Relaxed surfaces of HgCd2ZnTe4 (P-4m2)

Miller indices refer to the conventional cell with roughly a = 4.5 Å, c = 12.8 Å. A slab's termination, or an adsorbate's site, needn't be the most stable one. Unless it was free, the lattice is the bulk crystal's, which may come from another functional.

A (112) slab (6 Cd, 3 Hg, 12 Te and 3 Zn atoms), relaxed in r2SCAN+rVV10 with the first 10 atoms held:
24
Lattice="6.3876 0 0 0 14.405 0 0 0 22.8592" pbc="T T F"
Cd 0 7.153 9.944
Cd 3.194 0.171 10.053
Te 4.791 4.939 10.63
Te 1.597 12.372 10.744
Zn 0 2.954 11.43
Hg 3.194 10.156 11.43
Te 1.597 7.941 12.115
Te 4.791 0.969 12.229
Cd 3.194 5.737 12.807
Cd 0 13.159 12.915
Te 1.541 6.631 7.683
Te 4.421 13.517 7.705
Cd 6.256 0.881 8.258
Zn 2.774 5.006 9.002
Te 4.442 9.144 9.1
Hg 5.866 11.422 9.254
Te 1.654 2.48 9.403
Te 1.654 3.427 13.457
Hg 5.866 8.891 13.605
Te 4.442 11.169 13.759
Zn 2.774 0.901 13.857
Cd 6.256 5.027 14.601
Te 4.421 6.796 15.154
Te 1.541 13.682 15.176

A (112) slab with O added as an adsorbate (6 Cd, 3 Hg, 1 O, 12 Te and 3 Zn atoms), relaxed in r2SCAN+rVV10 with the first 15 atoms held:
25
Lattice="6.3876 0 0 0 14.405 0 0 0 22.8592" pbc="T T F"
Te 1.541 6.631 6.433
Te 4.421 13.517 6.455
Cd 6.256 0.881 7.008
Zn 2.774 5.006 7.752
Te 4.442 9.144 7.85
Hg 5.866 11.422 8.004
Te 1.654 2.48 8.153
Cd 0 7.153 8.694
Cd 3.194 0.171 8.803
Te 4.791 4.939 9.38
Te 1.597 12.372 9.494
Zn 0 2.954 10.18
Hg 3.194 10.156 10.18
Te 1.597 7.941 10.865
Te 4.791 0.969 10.979
Cd 3.45 5.989 11.631
Cd 6.349 12.989 11.81
Te 1.68 3.786 11.998
Zn 2.681 1.443 12.403
Hg 5.884 8.388 12.649
Te 4.604 10.86 12.569
Cd 5.94 3.752 13.763
Te 0.968 0.314 13.966
O 5.948 1.644 14.037
Te 4.715 6.208 14.1

A (112) slab with O added as an adsorbate (6 Cd, 3 Hg, 1 O, 12 Te and 3 Zn atoms), relaxed in r2SCAN+rVV10 with the first 15 atoms held:
25
Lattice="6.3876 0 0 0 14.405 0 0 0 22.8592" pbc="T T F"
Te 1.541 6.631 6.433
Te 4.421 13.517 6.455
Cd 6.256 0.881 7.008
Zn 2.774 5.006 7.752
Te 4.442 9.144 7.85
Hg 5.866 11.422 8.004
Te 1.654 2.48 8.153
Cd 0 7.153 8.694
Cd 3.194 0.171 8.803
Te 4.791 4.939 9.38
Te 1.597 12.372 9.494
Zn 0 2.954 10.18
Hg 3.194 10.156 10.18
Te 1.597 7.941 10.865
Te 4.791 0.969 10.979
Cd 3.182 5.752 11.617
Cd 0.068 12.908 11.937
Te 1.425 3.568 12.284
O 3.988 1.998 12.408
Hg 5.832 8.704 12.416
Te 4.426 11.036 12.556
Zn 2.498 1.154 13.183
Cd 5.827 4.886 13.394
Te 4.237 6.858 14.024
Te 1.434 13.641 14.199

A (112) slab with S added as an adsorbate (6 Cd, 3 Hg, 1 S, 12 Te and 3 Zn atoms), relaxed in r2SCAN+rVV10 with the first 15 atoms held:
25
Lattice="6.3876 0 0 0 14.405 0 0 0 22.8592" pbc="T T F"
Te 1.541 6.631 6.433
Te 4.421 13.517 6.455
Cd 6.256 0.881 7.008
Zn 2.774 5.006 7.752
Te 4.442 9.144 7.85
Hg 5.866 11.422 8.004
Te 1.654 2.48 8.153
Cd 0 7.153 8.694
Cd 3.194 0.171 8.803
Te 4.791 4.939 9.38
Te 1.597 12.372 9.494
Zn 0 2.954 10.18
Hg 3.194 10.156 10.18
Te 1.597 7.941 10.865
Te 4.791 0.969 10.979
Cd 3.443 5.974 11.644
Cd 6.329 12.972 11.78
Te 1.655 3.778 12.048
Zn 2.735 1.484 12.477
Hg 5.893 8.46 12.635
Te 4.567 10.902 12.573
Cd 5.966 3.863 13.876
Te 1.172 0.071 13.979
Te 4.712 6.321 14.095
S 5.702 1.512 14.605

A (112) slab with S added as an adsorbate (6 Cd, 3 Hg, 1 S, 12 Te and 3 Zn atoms), relaxed in r2SCAN+rVV10 with the first 15 atoms held:
25
Lattice="6.3876 0 0 0 14.405 0 0 0 22.8592" pbc="T T F"
Te 1.541 6.631 6.433
Te 4.421 13.517 6.455
Cd 6.256 0.881 7.008
Zn 2.774 5.006 7.752
Te 4.442 9.144 7.85
Hg 5.866 11.422 8.004
Te 1.654 2.48 8.153
Cd 0 7.153 8.694
Cd 3.194 0.171 8.803
Te 4.791 4.939 9.38
Te 1.597 12.372 9.494
Zn 0 2.954 10.18
Hg 3.194 10.156 10.18
Te 1.597 7.941 10.865
Te 4.791 0.969 10.979
Cd 3.114 5.548 11.466
Cd 6.356 13.044 11.846
Hg 6.012 9.172 12.318
Te 1.303 3.524 12.385
Zn 2.674 1.245 12.516
Te 4.288 11.203 12.623
Te 1.862 13.659 13.763
S 3.836 5.522 13.965
Cd 1.315 5.906 14.064
Te 5.412 7.197 14.791

A (112) slab with S added as an adsorbate (6 Cd, 3 Hg, 1 S, 12 Te and 3 Zn atoms), relaxed in r2SCAN+rVV10 with the first 15 atoms held:
25
Lattice="6.3876 0 0 0 14.405 0 0 0 22.8592" pbc="T T F"
Te 1.541 6.631 6.433
Te 4.421 13.517 6.455
Cd 6.256 0.881 7.008
Zn 2.774 5.006 7.752
Te 4.442 9.144 7.85
Hg 5.866 11.422 8.004
Te 1.654 2.48 8.153
Cd 0 7.153 8.694
Cd 3.194 0.171 8.803
Te 4.791 4.939 9.38
Te 1.597 12.372 9.494
Zn 0 2.954 10.18
Hg 3.194 10.156 10.18
Te 1.597 7.941 10.865
Te 4.791 0.969 10.979
Cd 3.316 5.834 11.627
Cd 0.098 12.965 11.862
Te 1.712 3.494 12.169
Hg 5.874 8.79 12.423
Te 4.438 11.077 12.542
Zn 3.118 1.353 12.919
Cd 6.297 4.914 13.503
Te 4.49 6.742 14.033
Te 0.671 14.3 14.226
S 3.074 0.074 14.662

A (112) slab (6 Cd, 3 Hg, 12 Te and 3 Zn atoms), relaxed in r2SCAN+rVV10 with the first 15 atoms held:
24
Lattice="6.3876 0 0 0 14.405 0 0 0 22.8592" pbc="T T F"
Te 1.541 6.631 6.433
Te 4.421 13.517 6.455
Cd 6.256 0.881 7.008
Zn 2.774 5.006 7.752
Te 4.442 9.144 7.85
Hg 5.866 11.422 8.004
Te 1.654 2.48 8.153
Cd 0 7.153 8.694
Cd 3.194 0.171 8.803
Te 4.791 4.939 9.38
Te 1.597 12.372 9.494
Zn 0 2.954 10.18
Hg 3.194 10.156 10.18
Te 1.597 7.941 10.865
Te 4.791 0.969 10.979
Cd 3.303 5.823 11.623
Cd 0.009 12.964 11.856
Te 1.698 3.477 12.17
Hg 5.891 8.854 12.393
Zn 2.752 0.94 12.573
Te 4.391 11.084 12.587
Cd 6.293 4.995 13.391
Te 4.477 6.772 14.008
Te 1.589 13.727 13.981
